Relaxed structures: C2/m CuAl(001) on Pm-3m SrZrO3(110)

2 cells of CuAl(001) on 2 of SrZrO3(110), with [010] along [001]; the film is strained by +1.9% and −1.9% in the plane and +0.4% along its normal. The learned potential PET-MAD placed the film on the substrate, for up to three pairs of terminations. DFT then relaxed up to 6 Å on each side of the interface, with the rest of the substrate held and the rest of the film rigid, and the same atoms of each slab alone.

The strained slab of C2/m CuAl(001) alone (30 Al and 30 Cu atoms), relaxed in r2SCAN+rVV10:
60
Lattice="4.1398 0 0 0 11.7092 0 0 0 28.8" pbc="T T F"
Cu 3.128 2.418 6.763
Al 1.058 3.785 6.772
Cu 1.058 8.273 6.763
Al 3.128 9.64 6.772
Al 1.058 1.075 6.916
Al 3.128 6.929 6.916
Cu 3.129 0.241 7.93
Cu 3.129 4.567 7.889
Cu 1.059 6.096 7.93
Cu 1.059 10.421 7.889
Al 3.129 2.305 9.255
Al 1.059 8.16 9.255
Al 1.059 4.293 9.491
Al 3.129 10.147 9.491
Al 1.059 0.387 9.721
Al 3.129 6.242 9.721
Cu 1.06 2.448 10.973
Cu 3.13 4.031 10.994
Cu 3.13 8.303 10.973
Cu 1.06 9.885 10.994
Cu 1.061 0.322 12.284
Al 3.131 1.723 12.262
Al 1.06 4.777 12.307
Cu 3.131 6.177 12.284
Al 1.061 7.577 12.262
Al 3.13 10.632 12.307
Cu 1.061 2.486 13.559
Cu 3.129 4.062 13.619
Cu 3.131 8.341 13.559
Cu 1.059 9.917 13.619
Al 1.062 0.271 14.889
Al 3.132 6.125 14.889
Al 3.131 2.239 15.101
Al 1.062 8.093 15.101
Al 1.059 4.201 15.313
Al 3.129 10.056 15.313
Cu 3.131 0.411 16.58
Cu 1.06 1.988 16.641
Cu 1.061 6.266 16.58
Cu 3.13 7.842 16.641
Al 3.13 2.74 17.935
Cu 1.058 4.143 17.901
Al 3.13 5.539 17.899
Al 1.06 8.595 17.935
Cu 3.128 9.997 17.901
Al 1.06 11.394 17.899
Cu 1.058 1.996 19.15
Cu 3.128 7.85 19.15
Cu 3.129 0.407 19.179
Cu 1.059 6.262 19.179
Al 1.058 4.009 20.53
Al 3.128 9.864 20.53
Al 1.061 0.414 20.882
Al 3.128 2.191 20.871
Al 3.131 6.268 20.882
Al 1.058 8.045 20.871
Cu 3.129 4.257 22.01
Cu 1.061 5.843 22.041
Cu 1.059 10.111 22.01
Cu 3.131 11.698 22.041

The interface (30 Al, 30 Cu, 42 O, 14 Sr and 14 Zr atoms), relaxed in r2SCAN+rVV10:
130
Lattice="4.1398 0 0 0 11.7092 0 0 0 50.4" pbc="T T F"
O 2.075 4.827 7.115
O 2.075 10.681 7.115
O 0.002 2.68 7.823
O 0.002 8.534 7.823
Sr 0.002 0.119 7.971
Zr 2.072 3.133 8.026
Sr 0.002 5.974 7.971
Zr 2.072 8.988 8.026
O 2.071 1.164 9.185
O 2.071 7.019 9.185
O 2.069 4.005 9.786
O 2.069 9.86 9.786
Zr 2.07 0.033 10.863
O 0.001 5.761 10.904
Zr 2.07 5.888 10.863
O 0.001 11.615 10.904
Sr 0 3.079 11.069
Sr 0 8.934 11.069
O 2.07 1.464 12.38
O 2.07 4.391 12.38
O 2.07 7.318 12.38
O 2.07 10.245 12.38
Sr 0 0 13.843
O 0 2.927 13.843
Zr 2.07 2.927 13.843
Sr 0 5.855 13.843
O 0 8.782 13.843
Zr 2.07 8.782 13.843
O 2.07 1.464 15.307
O 2.07 4.391 15.307
O 2.07 7.318 15.307
O 2.07 10.245 15.307
O 0 0 16.771
Zr 2.07 0 16.771
Sr 0 2.927 16.771
O 0 5.855 16.771
Zr 2.07 5.855 16.771
Sr 0 8.782 16.771
O 2.07 1.464 18.234
O 2.07 4.391 18.234
O 2.07 7.318 18.234
O 2.07 10.245 18.234
Sr 0 0 19.698
O 0 2.927 19.698
Zr 2.07 2.927 19.698
Sr 0 5.855 19.698
O 0 8.782 19.698
Zr 2.07 8.782 19.698
O 2.07 1.464 21.162
O 2.07 4.391 21.162
O 2.07 7.318 21.162
O 2.07 10.245 21.162
Sr 4.139 8.926 22.424
Sr 4.139 3 22.508
O 0 11.686 22.548
O 4.139 5.809 22.61
Zr 2.069 5.859 22.612
Zr 2.07 0.001 22.733
O 2.069 4.035 23.738
O 2.07 9.82 23.74
O 2.069 7.031 24.289
O 2.069 1.119 24.479
O 4.139 2.857 25.352
Zr 2.069 3.026 25.439
Sr 4.139 5.87 25.366
Zr 2.069 8.809 25.461
O 4.139 8.387 25.744
Sr 4.138 0.216 26.127
O 2.069 4.942 26.298
O 2.068 10.585 26.365
Cu 4.138 8.064 27.862
Al 2.068 4.748 28.051
Cu 2.068 9.715 28.133
Cu 4.138 3.589 28.36
Cu 2.068 2.273 28.498
Al 4.138 5.917 29.234
Al 2.068 7.671 29.39
Al 4.138 9.862 29.403
Al 2.067 0.06 29.464
Al 4.138 1.728 29.79
Cu 2.067 5.569 30.749
Cu 4.137 4.024 30.931
Cu 2.067 9.827 30.962
Cu 4.137 11.433 31.123
Al 4.137 6.262 32.138
Al 2.067 3.358 32.159
Cu 2.067 7.698 32.206
Al 2.067 0.52 32.281
Cu 4.137 1.924 32.317
Al 4.137 9.099 32.265
Cu 2.068 5.586 33.529
Cu 4.138 11.44 33.529
Cu 4.136 4.01 33.589
Cu 2.067 9.864 33.589
Al 4.139 1.946 34.858
Al 2.069 7.801 34.858
Al 4.139 5.833 35.07
Al 2.069 11.688 35.07
Al 2.066 3.871 35.283
Al 4.136 9.726 35.283
Cu 2.068 1.806 36.55
Cu 4.138 7.66 36.55
Cu 4.137 0.229 36.611
Cu 2.067 6.084 36.611
Al 4.138 2.52 37.863
Cu 2.068 3.92 37.886
Al 4.137 5.32 37.908
Al 2.068 8.374 37.863
Cu 4.138 9.775 37.886
Al 2.067 11.174 37.908
Cu 4.136 0.198 39.184
Cu 2.067 1.769 39.17
Cu 2.066 6.053 39.184
Cu 4.137 7.624 39.17
Al 2.071 3.985 40.431
Al 0.001 9.839 40.431
Al 0.001 2.041 40.666
Al 2.071 7.895 40.666
Al 2.069 0.052 40.908
Al 4.139 5.906 40.908
Cu 4.134 3.83 42.233
Cu 2.064 9.685 42.233
Cu 2.064 2.321 42.258
Cu 4.134 8.176 42.258
Al 2.064 4.661 43.267
Al 4.134 10.516 43.267
Cu 2.063 0.158 43.41
Al 4.134 1.535 43.412
Cu 4.133 6.013 43.41
Al 2.064 7.389 43.412

The strained slab of C2/m CuAl(001) alone (30 Al and 30 Cu atoms), relaxed in r2SCAN+rVV10:
60
Lattice="4.1398 0 0 0 11.7092 0 0 0 28.8" pbc="T T F"
Cu 2.063 2.009 6.808
Cu 4.133 3.545 6.772
Cu 4.133 7.864 6.808
Cu 2.063 9.399 6.772
Al 2.063 4.09 7.823
Al 4.133 9.945 7.822
Al 4.133 5.767 7.913
Al 2.063 11.622 7.913
Al 4.133 1.69 8.239
Al 2.063 7.544 8.239
Cu 4.133 3.951 9.594
Cu 2.063 5.558 9.642
Cu 2.063 9.805 9.594
Cu 4.133 11.413 9.642
Al 2.064 0.43 10.849
Al 4.133 6.285 10.849
Cu 4.133 1.852 10.89
Al 2.063 3.26 10.869
Cu 2.063 7.707 10.89
Al 4.133 9.115 10.869
Cu 4.133 3.971 12.219
Cu 2.064 5.547 12.159
Cu 2.063 9.826 12.219
Cu 4.134 11.402 12.159
Al 4.136 1.908 13.489
Al 2.066 7.762 13.489
Al 4.135 5.795 13.701
Al 2.065 11.649 13.701
Al 2.063 3.832 13.914
Al 4.133 9.687 13.914
Cu 4.134 0.191 15.242
Cu 2.064 1.767 15.18
Cu 2.064 6.045 15.242
Cu 4.134 7.622 15.18
Al 4.135 2.481 16.494
Cu 2.064 3.881 16.516
Al 4.134 5.281 16.539
Al 2.065 8.336 16.494
Cu 4.134 9.736 16.516
Al 2.064 11.136 16.539
Cu 4.132 0.159 17.815
Cu 2.064 1.731 17.801
Cu 2.062 6.014 17.815
Cu 4.134 7.585 17.801
Al 2.067 3.946 19.061
Al 4.137 9.8 19.061
Al 4.137 2.002 19.297
Al 2.067 7.856 19.297
Al 2.065 0.013 19.539
Al 4.135 5.868 19.539
Cu 2.061 2.283 20.888
Cu 4.131 3.791 20.864
Cu 4.131 8.137 20.888
Cu 2.061 9.646 20.864
Al 2.061 4.622 21.898
Al 4.13 10.477 21.898
Cu 2.059 0.119 22.041
Al 4.13 1.496 22.042
Cu 4.129 5.974 22.041
Al 2.06 7.35 22.042

The interface (30 Al, 30 Cu, 42 O, 14 Sr and 14 Zr atoms), relaxed in r2SCAN+rVV10:
130
Lattice="4.1398 0 0 0 11.7092 0 0 0 50.4" pbc="T T F"
O 2.075 4.827 7.166
O 2.075 10.681 7.166
O 0.002 2.68 7.874
O 0.002 8.534 7.874
Sr 0.002 0.119 8.023
Sr 0.002 5.974 8.023
Zr 2.072 3.133 8.077
Zr 2.072 8.988 8.077
O 2.071 1.164 9.236
O 2.071 7.019 9.236
O 2.069 4.005 9.837
O 2.069 9.86 9.837
Zr 2.07 0.033 10.914
Zr 2.07 5.888 10.914
O 0.001 5.761 10.955
O 0.001 11.615 10.955
Sr 0 3.079 11.121
Sr 0 8.934 11.121
O 2.07 1.464 12.431
O 2.07 4.391 12.431
O 2.07 7.318 12.431
O 2.07 10.245 12.431
Sr 0 0 13.894
O 0 2.927 13.894
Zr 2.07 2.927 13.894
Sr 0 5.855 13.894
O 0 8.782 13.894
Zr 2.07 8.782 13.894
O 2.07 1.464 15.358
O 2.07 4.391 15.358
O 2.07 7.318 15.358
O 2.07 10.245 15.358
O 0 0 16.822
Zr 2.07 0 16.822
Sr 0 2.927 16.822
O 0 5.855 16.822
Zr 2.07 5.855 16.822
Sr 0 8.782 16.822
O 2.07 1.464 18.285
O 2.07 4.391 18.285
O 2.07 7.318 18.285
O 2.07 10.245 18.285
Sr 0 0 19.749
O 0 2.927 19.749
Zr 2.07 2.927 19.749
Sr 0 5.855 19.749
O 0 8.782 19.749
Zr 2.07 8.782 19.749
O 2.07 1.464 21.213
O 2.07 4.391 21.213
O 2.07 7.318 21.213
O 2.07 10.245 21.213
Sr 0 8.91 22.475
Sr 4.139 3.027 22.566
O 0 11.674 22.616
O 0 5.841 22.654
Zr 2.07 5.857 22.675
Zr 2.07 -0.001 22.767
O 2.069 4.05 23.781
O 2.07 9.822 23.803
O 2.069 7.003 24.375
O 2.069 1.089 24.529
O 4.139 2.885 25.311
Zr 2.069 3.002 25.483
Sr 4.139 5.852 25.458
Zr 2.069 8.796 25.513
O 4.139 8.395 25.789
Sr 4.139 0.171 26.045
O 2.069 4.882 26.394
O 2.069 10.549 26.472
Cu 4.138 8.135 27.918
Cu 4.138 3.338 28.15
Al 2.068 4.683 28.166
Cu 2.068 9.591 28.187
Cu 2.068 2.139 28.343
Al 2.068 7.243 29.081
Cu 4.138 5.732 29.169
Al 4.138 1.251 29.406
Al 4.138 10.215 29.451
Cu 2.068 11.63 29.503
Cu 4.138 7.829 30.506
Cu 4.137 3.598 30.594
Cu 2.068 9.435 30.669
Cu 2.067 1.95 30.817
Al 4.138 5.655 31.834
Al 2.067 7.533 32.036
Al 2.068 11.436 32.01
Al 4.137 1.8 32.167
Al 2.067 3.828 32.239
Al 4.138 9.554 32.327
Cu 2.068 5.78 33.599
Cu 4.138 11.634 33.599
Cu 2.067 1.501 33.66
Cu 4.137 7.356 33.66
Cu 2.068 3.665 34.935
Al 4.138 5.066 34.913
Cu 4.138 9.52 34.935
Al 2.068 10.92 34.913
Al 4.137 2.266 34.958
Al 2.067 8.12 34.958
Cu 2.068 5.829 36.21
Cu 4.138 11.683 36.21
Cu 2.066 1.55 36.27
Cu 4.136 7.405 36.27
Al 2.069 3.614 37.539
Al 4.139 9.468 37.539
Al 4.138 5.581 37.751
Al 2.068 11.436 37.751
Al 4.136 1.689 37.964
Al 2.066 7.544 37.964
Cu 4.137 3.75 39.23
Cu 2.065 5.332 39.246
Cu 2.067 9.604 39.23
Cu 4.135 11.186 39.246
Cu 4.133 1.614 40.514
Al 2.067 3.029 40.525
Cu 2.063 7.468 40.514
Al 4.137 8.884 40.525
Al 2.066 0.207 40.557
Al 4.136 6.061 40.557
Cu 4.139 3.762 41.853
Cu 2.067 5.327 41.882
Cu 2.069 9.617 41.853
Cu 4.137 11.182 41.882
Al 4.134 1.623 43.118
Al 2.064 7.477 43.118
Al 2.068 3.376 43.407
Al 4.135 5.703 43.41
Al 4.138 9.23 43.407
Al 2.065 11.557 43.41

The strained slab of C2/m CuAl(001) alone (30 Al and 30 Cu atoms), relaxed in r2SCAN+rVV10:
60
Lattice="4.1398 0 0 0 11.7092 0 0 0 28.8" pbc="T T F"
Cu 2.062 2.147 6.75
Cu 4.132 3.481 6.766
Cu 4.132 8.002 6.751
Cu 2.062 9.335 6.766
Al 4.132 1.251 7.781
Al 2.062 4.352 7.82
Al 2.062 7.106 7.781
Al 4.132 10.207 7.82
Cu 4.132 5.738 7.973
Cu 2.062 11.593 7.973
Cu 2.062 2.002 9.264
Cu 4.132 3.62 9.276
Cu 4.132 7.857 9.265
Cu 2.062 9.474 9.276
Al 4.132 5.649 10.544
Al 2.062 11.504 10.544
Al 4.132 1.733 10.681
Al 2.062 7.587 10.681
Al 2.062 3.78 10.909
Al 4.132 9.634 10.909
Cu 2.063 5.807 12.206
Cu 4.133 11.662 12.206
Cu 2.062 1.529 12.267
Cu 4.132 7.384 12.267
Cu 2.063 3.693 13.542
Al 4.133 5.093 13.519
Cu 4.133 9.548 13.542
Al 2.063 10.948 13.519
Al 4.132 2.294 13.565
Al 2.062 8.148 13.565
Cu 4.133 0.002 14.817
Cu 2.063 5.857 14.817
Cu 2.062 1.578 14.877
Cu 4.131 7.433 14.877
Al 2.064 3.642 16.146
Al 4.134 9.496 16.146
Al 4.134 5.609 16.358
Al 2.064 11.464 16.358
Al 4.131 1.717 16.571
Al 2.061 7.572 16.571
Cu 4.133 3.777 17.837
Cu 2.063 9.632 17.837
Cu 2.06 5.359 17.852
Cu 4.13 11.214 17.852
Cu 4.128 1.642 19.12
Al 2.062 3.057 19.132
Cu 2.058 7.496 19.12
Al 4.132 8.912 19.132
Al 2.061 0.235 19.164
Al 4.131 6.089 19.164
Cu 4.134 3.79 20.459
Cu 2.062 5.355 20.489
Cu 2.064 9.645 20.459
Cu 4.132 11.21 20.489
Al 4.13 1.65 21.724
Al 2.06 7.505 21.724
Al 2.063 3.404 22.014
Al 4.13 5.73 22.016
Al 4.133 9.258 22.014
Al 2.061 11.585 22.016
